Relaxed structures: Li2PdTeO6

One point defect at a time was put into Li2PdTeO6: O vacancy (site 1 of 2); Pd vacancy; Te interstitial. The perfect cell has 40 atoms. Its lattice was held, and the atoms relaxed.

A neutral O vacancy (site 1 of 2) in Li2PdTeO6 (R3), 40-atom cell, relaxed in r2SCAN:
39
Lattice="-5.1266 2.9599 -4.7592 5.1266 2.9599 -4.7592 0 -5.9197 -4.7592" pbc="T T T"
Pd 2.556 -1.497 -11.351
Pd 0.013 2.96 -11.364
Pd -2.594 -1.455 -11.341
Te -0.003 -0.009 -11.25
O 0.915 -1.378 -10.225
O -1.637 -0.1 -10.221
O 0.705 1.47 -10.219
Li 5.116 -2.94 -9.506
Li 2.52 1.497 -9.448
Li -2.152 1.476 -9.263
Li -2.637 -1.479 -8.443
Li 2.601 -1.485 -8.431
Li 0.01 3.001 -8.371
O -0.772 -1.586 -7.77
O -3.567 -3.064 -7.633
O 1.574 -3.005 -7.616
O 4.436 -1.567 -7.646
O 1.744 0.091 -7.596
O -3.42 0.205 -7.65
O -1.042 1.48 -7.628
O 1.832 2.834 -7.588
O -0.877 4.604 -7.621
Pd 0.009 -0.131 -6.6
Te -0.039 -2.858 -6.504
Te -2.55 1.485 -6.458
Te 2.547 1.433 -6.447
O -1.687 -3.061 -5.459
O -1.65 0.084 -5.461
O 0.924 -4.237 -5.43
O 3.527 0.108 -5.435
O 0.937 1.213 -5.399
O -4.199 1.334 -5.434
O 3.248 2.942 -5.433
O -1.886 2.983 -5.423
Li -0.016 2.928 -4.733
Li -0.021 0.098 -3.551
O -1.002 -1.554 -2.85
O 1.795 -0.063 -2.81
O -0.838 1.664 -2.824

A neutral O vacancy (site 1 of 2) in Li2PdTeO6 (R3), 40-atom cell, relaxed in PBEsol:
39
Lattice="-5.1289 2.9612 -4.7614 5.1289 2.9612 -4.7614 0 -5.9224 -4.7614" pbc="T T T"
Pd 2.56 -1.493 -11.352
Pd 0.01 2.96 -11.368
Pd -2.595 -1.457 -11.348
Te -0.003 -0.012 -11.256
O 0.924 -1.388 -10.225
O -1.654 -0.106 -10.226
O 0.7 1.484 -10.217
Li 2.518 1.488 -9.465
Li -2.165 1.472 -9.27
Li -2.638 -1.481 -8.446
Li 2.601 -1.489 -8.433
Li 0.018 3.007 -8.374
O -0.768 -1.569 -7.78
O 4.444 -1.555 -7.656
O -3.433 0.202 -7.654
O -3.557 -3.073 -7.638
O 1.583 -3.022 -7.626
O 1.726 0.095 -7.612
O -1.028 1.462 -7.631
O 1.842 2.853 -7.599
O -0.89 4.604 -7.634
Pd 0.004 -0.115 -6.613
Te -0.033 -2.843 -6.491
Te 2.548 1.437 -6.451
Te -2.555 1.483 -6.452
O -1.704 -3.072 -5.451
O -1.636 0.072 -5.46
O 0.942 -4.255 -5.428
O 3.535 0.098 -5.438
O 0.922 1.205 -5.401
O -4.217 1.329 -5.429
O -1.882 2.996 -5.423
O 3.252 2.957 -5.431
Li -0.009 -5.895 -4.766
Li -0.014 2.93 -4.727
Li -0.023 0.101 -3.532
O -0.993 -1.564 -2.857
O 1.81 -0.059 -2.822
O -0.848 1.673 -2.821

A neutral Pd vacancy in Li2PdTeO6 (R3), 40-atom cell, relaxed in r2SCAN:
{"group": "R3", "cell": {"a": 10.253, "c": 14.278}, "sites": [["Li", "3a", 0, 0, 0.3095], ["Li", "3a", 0, 0, 0.9919], ["Li", "9b", 0.0058, 0.5037, 0.2512], ["Li", "9b", 0.1693, 0.8302, 0.3265], ["O", "9b", 0.003, 0.3226, 0.1962], ["O", "9b", 0.0065, 0.6849, 0.0477], ["O", "9b", 0.0079, 0.851, 0.8635], ["O", "9b", 0.011, 0.8236, 0.1964], ["O", "9b", 0.0226, 0.1712, 0.7122], ["O", "9b", 0.1555, 0.4874, 0.7168], ["O", "9b", 0.1623, 0.7018, 0.214], ["O", "9b", 0.171, 0.4953, 0.0402], ["Pd", "9b", 0.1649, 0.8259, 0.7936], ["Te", "3a", 0, 0, 0.7826], ["Te", "9b", 0.1684, 0.3505, 0.1159]]}

A neutral Pd vacancy in Li2PdTeO6 (R3), 40-atom cell, relaxed in PBEsol:
{"group": "R3", "cell": {"a": 10.258, "c": 14.284}, "sites": [["Li", "3a", 0, 0, 0.3077], ["Li", "3a", 0, 0, 0.9922], ["Li", "9b", 0.0071, 0.5048, 0.2504], ["Li", "9b", 0.1696, 0.8302, 0.3269], ["O", "9b", 0.0015, 0.3215, 0.1966], ["O", "9b", 0.0049, 0.6838, 0.0476], ["O", "9b", 0.0089, 0.8507, 0.8638], ["O", "9b", 0.0093, 0.8228, 0.1966], ["O", "9b", 0.0234, 0.1726, 0.7118], ["O", "9b", 0.156, 0.4867, 0.7167], ["O", "9b", 0.1646, 0.7028, 0.2153], ["O", "9b", 0.171, 0.009, 0.3729], ["Pd", "9b", 0.1652, 0.8261, 0.7934], ["Te", "3a", 0, 0, 0.7824], ["Te", "9b", 0.1692, 0.3509, 0.1164]]}

A neutral Te interstitial in Li2PdTeO6 (R3), 40-atom cell, relaxed in r2SCAN:
41
Lattice="-5.1266 2.9599 -4.7592 5.1266 2.9599 -4.7592 0 -5.9197 -4.7592" pbc="T T T"
Pd 0.002 3.017 -11.551
Pd -2.525 -1.445 -11.426
Te 0.155 -0.064 -11.276
O -1.619 -0.059 -10.325
O 0.863 -1.569 -10.161
O 0.885 1.102 -10.068
Li -4.915 -2.983 -9.423
Te 2.558 -1.463 -9.239
Li -2.591 1.289 -9.177
Li -0.167 2.872 -8.651
Li -2.585 -1.522 -8.395
O -3.562 -3.154 -7.804
O -3.369 0.197 -7.75
O 1.724 -2.88 -7.655
O 4.481 -1.658 -7.692
O -0.758 -1.465 -7.664
O 1.725 0.073 -7.566
O -1.039 1.418 -7.646
O -0.789 4.523 -7.577
O 1.315 2.735 -7.479
Te -0.006 -2.916 -6.641
Li 2.716 -1.429 -6.589
Pd -0.039 0.027 -6.616
Te -2.623 1.508 -6.541
Te 2.462 1.539 -6.494
O 0.869 -4.295 -5.641
O 0.773 -1.484 -5.562
O 3.466 0.132 -5.625
O -4.257 1.405 -5.585
O -1.577 -3.013 -5.548
O -1.672 0.198 -5.494
O -1.953 3.005 -5.491
O 0.922 1.277 -5.371
O 3.284 2.845 -5.261
Li -0.161 2.803 -4.954
Li -2.5 -1.362 -4.788
Li 0.198 0.16 -3.778
O -0.601 1.923 -3.289
O -1.416 -0.802 -3.054
Pd -2.394 1.043 -3.123
O 1.904 -0.048 -2.968

A neutral Te interstitial in Li2PdTeO6 (R3), 40-atom cell, relaxed in PBEsol:
41
Lattice="-5.1289 2.9612 -4.7614 5.1289 2.9612 -4.7614 0 -5.9224 -4.7614" pbc="T T T"
Pd -0.004 3.013 -11.553
Pd -2.531 -1.442 -11.434
Te 0.155 -0.07 -11.277
O -1.637 -0.058 -10.332
O 0.853 -1.575 -10.153
O 0.88 1.118 -10.071
Li -4.924 -2.99 -9.439
Te 2.567 -1.466 -9.219
Li -2.593 1.289 -9.171
Li -0.165 2.868 -8.668
Li -2.59 -1.529 -8.4
O -3.559 -3.171 -7.823
O -3.394 0.196 -7.752
O 1.729 -2.893 -7.676
O 4.474 -1.64 -7.712
O -0.763 -1.449 -7.672
O -1.034 1.412 -7.651
O 1.734 0.058 -7.589
O -0.8 4.517 -7.582
O 1.319 2.745 -7.483
Te -0.015 -2.912 -6.644
Li 2.708 -1.439 -6.578
Pd -0.029 0.028 -6.625
Te -2.624 1.509 -6.531
Te 2.481 1.536 -6.492
O 0.876 -4.303 -5.649
O 0.791 -1.47 -5.572
O 3.482 0.103 -5.62
O -4.281 1.382 -5.584
O -1.578 -2.993 -5.526
O -1.643 0.199 -5.484
O -1.966 3.026 -5.481
O 0.922 1.268 -5.375
O 3.315 2.831 -5.247
Li -0.161 2.802 -4.98
Li -2.5 -1.356 -4.785
Li 0.2 0.168 -3.781
O -0.626 1.934 -3.309
O -1.408 -0.771 -3.066
Pd -2.395 1.042 -3.118
O 1.908 -0.039 -2.969
